Relaxed crystal structures

Eu3CuBe2Ge3 (P-6m2), relaxed in r2SCAN:
{"group": "P-6m2", "cell": {"a": 4.062, "c": 13.069}, "sites": [["Eu", "2g", 0, 0, 0.167], ["Eu", "1b", 0, 0, 0.5], ["Cu", "1c", "1/3", "2/3", 0], ["Ge", "1e", "2/3", "1/3", 0], ["Ge", "2h", "1/3", "2/3", 0.333], ["Be", "2i", "2/3", "1/3", 0.3349]]}

YbCuSb (P63/mmc), no spin, relaxed in r2SCAN:
{"group": "P6_3/mmc", "cell": {"a": 4.425, "c": 7.894}, "sites": [["Yb", "2a", 0, 0, 0], ["Cu", "2c", "1/3", "2/3", 0.25], ["Sb", "2d", "1/3", "2/3", 0.75]]}

LiEu2CuSb2 (P-6m2), relaxed in r2SCAN:
{"group": "P-6m2", "cell": {"a": 4.594, "c": 8.322}, "sites": [["Li", "1a", 0, 0, 0], ["Eu", "2h", "1/3", "2/3", 0.2529], ["Cu", "1f", "2/3", "1/3", 0.5], ["Sb", "1b", 0, 0, 0.5], ["Sb", "1e", "2/3", "1/3", 0]]}

LiEu2CuSb2 (Pmmn), relaxed in r2SCAN:
{"group": "Pmmn", "origin": 2, "cell": {"a": 4.589, "b": 8.318, "c": 8.001}, "sites": [["Eu", "4e", 0.25, -0.0031, 0.759], ["Cu", "2a", 0.25, 0.25, 0.0825], ["Sb", "2a", 0.25, 0.25, 0.4113], ["Li", "2b", 0.25, 0.75, 0.4195], ["Sb", "2b", 0.25, 0.75, 0.0816]]}

LiEu2CuSb2 (Pmma), relaxed in r2SCAN:
{"group": "Pmma", "cell": {"a": 8.315, "b": 4.591, "c": 7.979}, "sites": [["Eu", "2a", 0, 0, 0], ["Eu", "2d", 0, 0.5, 0.5], ["Cu", "2e", 0.25, 0, 0.3329], ["Sb", "2e", 0.25, 0, 0.6622], ["Li", "2f", 0.25, 0.5, 0.8323], ["Sb", "2f", 0.25, 0.5, 0.1704]]}

LiEu2CuSb2 (P-3m1), relaxed in r2SCAN:
{"group": "P-3m1", "cell": {"a": 4.595, "c": 16.642}, "sites": [["Eu", "1a", 0, 0, 0], ["Eu", "1b", 0, 0, 0.5], ["Eu", "2c", 0, 0, 0.2524], ["Li", "2d", "1/3", "2/3", 0.126], ["Sb", "2d", "1/3", "2/3", 0.8749], ["Sb", "2d", "1/3", "2/3", 0.375], ["Cu", "2d", "1/3", "2/3", 0.6237]]}

LiEu2CuGe2 (Imm2), relaxed in PBE:
{"group": "Imm2", "cell": {"a": 4.447, "b": 7.899, "c": 7.607}, "sites": [["Eu", "4d", 0, 0.2461, 0], ["Ge", "2a", 0, 0, 0.3281], ["Ge", "2a", 0, 0, 0.6616], ["Cu", "2b", 0.5, 0, 0.1808], ["Li", "2b", 0.5, 0, 0.8276]]}

Li2EuCu2Ge2 (R-3m), relaxed in PBE:
{"group": "R-3m", "cell": {"a": 4.175, "c": 24.564}, "sites": [["Eu", "3a", 0, 0, 0], ["Cu", "6c", 0, 0, 0.4301], ["Ge", "6c", 0, 0, 0.2505], ["Li", "6c", 0, 0, 0.1405]]}

EuCuBeSi2 (P4/nmm), relaxed in PBE:
{"group": "P4/nmm", "origin": 2, "cell": {"a": 4.024, "c": 9.751}, "sites": [["Eu", "2c", 0.25, 0.25, 0.2573], ["Cu", "2a", 0.75, 0.25, 0], ["Si", "2c", 0.25, 0.25, 0.8655], ["Si", "2b", 0.75, 0.25, 0.5], ["Be", "2c", 0.25, 0.25, 0.6283]]}

EuCuBeSi2 (I-4m2), relaxed in PBE:
{"group": "I-4m2", "cell": {"a": 4.01, "c": 9.905}, "sites": [["Eu", "2a", 0, 0, 0], ["Cu", "2c", 0, 0.5, 0.25], ["Be", "2d", 0, 0.5, 0.75], ["Si", "4e", 0, 0, 0.3783]]}

EuCuBeSi2 (I-4m2), relaxed in r2SCAN:
{"group": "I-4m2", "cell": {"a": 4.009, "c": 9.87}, "sites": [["Eu", "2a", 0, 0, 0], ["Cu", "2c", 0, 0.5, 0.25], ["Be", "2d", 0, 0.5, 0.75], ["Si", "4e", 0, 0, 0.3779]]}

Eu2CuBe3Ge4 (P-4m2), relaxed in PBE:
{"group": "P-4m2", "cell": {"a": 4.077, "c": 10.117}, "sites": [["Eu", "2g", 0, 0.5, 0.2536], ["Cu", "1a", 0, 0, 0], ["Be", "1b", 0.5, 0.5, 0], ["Be", "1c", 0.5, 0.5, 0.5], ["Be", "1d", 0, 0, 0.5], ["Ge", "2g", 0, 0.5, 0.6204], ["Ge", "2g", 0, 0.5, 0.874]]}

Eu2CuBe3Ge4 (P-4m2), relaxed in r2SCAN:
{"group": "P-4m2", "cell": {"a": 4.1, "c": 9.85}, "sites": [["Eu", "2g", 0, 0.5, 0.2497], ["Cu", "1a", 0, 0, 0], ["Be", "1b", 0.5, 0.5, 0], ["Ge", "1c", 0.5, 0.5, 0.5], ["Ge", "1d", 0, 0, 0.5], ["Be", "2g", 0, 0.5, 0.6313], ["Ge", "2g", 0, 0.5, 0.8663]]}
